Relaxed structures from a DFT study of anatase TiO2 with 1 Ba for Ti and 1 O vacancy in 12 formula units; lowest arrangement found, stress-free

They can include metastable forms, forms that only their symmetry keeps from distorting, and reference structures, such as a clean host or a free molecule. Many lattices were held, and may come from another functional. Learned potentials proposed many of the starting structures, and made any amorphous part.

A crystal, started in the anatase structure (1 Ba, 23 O and 11 Ti atoms), relaxed in PBEsol with the lattice free:
35
Lattice="7.4487 -0.0097 -0.0012 1.8533 5.1447 5.2881 1.8695 -5.3578 5.5359" pbc="T T T"
Ti 7.488 -1.564 2.773
O 3.652 0.372 2.752
Ti 3.705 -1.655 2.908
O 7.57 0.309 2.886
O 5.612 -1.538 3.294
Ti 3.741 2.041 3.301
Ti 7.461 2.018 3.343
O 1.864 -1.716 3.394
O 5.602 2.199 3.727
O 1.881 2.412 3.782
O 7.38 -2.27 4.894
O 3.82 -2.237 4.907
O 1.863 -4.155 5.28
Ti 1.83 -2.319 5.307
Ti 5.607 -1.701 5.255
O 3.739 1.729 5.265
O 7.461 1.767 5.307
Ba 5.67 -4.818 5.433
Ti 9.332 1.632 5.727
Ti 5.592 1.9 5.706
O 9.32 -0.262 5.801
O 5.607 -0.063 5.832
O 9.348 3.657 6.196
O 5.544 3.608 6.343
O 5.64 -2.31 7.128
O 9.299 -2.325 7.231
O 9.344 1.595 7.583
Ti 9.315 -0.403 7.731
O 5.603 1.609 7.679
Ti 5.689 -0.331 7.832
O 3.743 -0.309 8.078
O 7.486 -0.191 8.064
O 9.377 -1.07 9.586
O 5.574 -1.032 9.583
Ti 3.726 -0.744 10.008

A crystal, started in the anatase structure (1 Ba, 23 O and 11 Ti atoms), relaxed in r2SCAN+rVV10 with the lattice free:
35
Lattice="7.449 -0.0105 -0.0003 1.8535 5.1562 5.2938 1.8709 -5.3602 5.532" pbc="T T T"
Ti 7.489 -1.561 2.772
O 3.646 0.377 2.761
Ti 3.704 -1.643 2.904
O 7.58 0.312 2.882
O 5.612 -1.531 3.293
Ti 3.741 2.05 3.307
Ti 7.463 2.019 3.344
O 1.865 -1.729 3.386
O 5.603 2.2 3.73
O 1.881 2.414 3.785
O 7.38 -2.258 4.896
O 3.82 -2.235 4.909
O 1.853 -4.16 5.28
Ti 1.834 -2.323 5.305
Ti 5.607 -1.691 5.255
O 3.74 1.743 5.277
O 7.462 1.768 5.314
Ba 5.68 -4.793 5.436
Ti 9.333 1.636 5.734
Ti 5.595 1.911 5.716
O 9.328 -0.26 5.797
O 5.599 -0.056 5.832
O 9.347 3.662 6.201
O 5.545 3.62 6.347
O 5.639 -2.306 7.13
O 9.304 -2.328 7.228
O 9.337 1.599 7.591
Ti 9.316 -0.405 7.727
O 5.615 1.619 7.688
Ti 5.689 -0.319 7.835
O 7.488 -0.208 8.046
O 3.744 -0.305 8.076
O 9.381 -1.071 9.585
O 5.573 -1.023 9.585
Ti 3.725 -0.737 10.012

A crystal, started in the anatase structure (1 Ba, 23 O and 11 Ti atoms), relaxed in LDA with the lattice free:
35
Lattice="7.3859 -0.0019 0.0001 1.8439 5.0821 5.2369 1.8492 -5.3103 5.5033" pbc="T T T"
O 3.621 0.371 2.731
Ti 7.427 -1.553 2.766
Ti 3.671 -1.604 2.889
O 7.508 0.307 2.861
O 5.563 -1.517 3.27
Ti 3.715 2.047 3.275
Ti 7.399 2.009 3.314
O 1.849 -1.693 3.376
O 5.557 2.185 3.696
O 1.866 2.388 3.754
O 7.323 -2.265 4.843
O 3.786 -2.218 4.869
Ti 5.568 -1.701 5.21
O 3.711 1.691 5.221
O 1.875 -4.128 5.254
Ti 1.83 -2.297 5.27
O 7.401 1.743 5.267
Ba 5.586 -4.764 5.402
Ti 9.257 1.611 5.677
Ti 5.548 1.873 5.662
O 9.238 -0.275 5.758
O 5.574 -0.072 5.787
O 9.28 3.606 6.14
O 5.493 3.574 6.284
O 5.591 -2.3 7.067
O 9.217 -2.307 7.183
O 9.271 1.572 7.526
O 5.551 1.588 7.614
Ti 9.225 -0.401 7.684
Ti 5.625 -0.327 7.76
O 3.712 -0.316 8.019
O 7.418 -0.183 8.018
O 5.529 -1.079 9.494
O 9.293 -1.074 9.519
Ti 3.698 -0.769 9.94
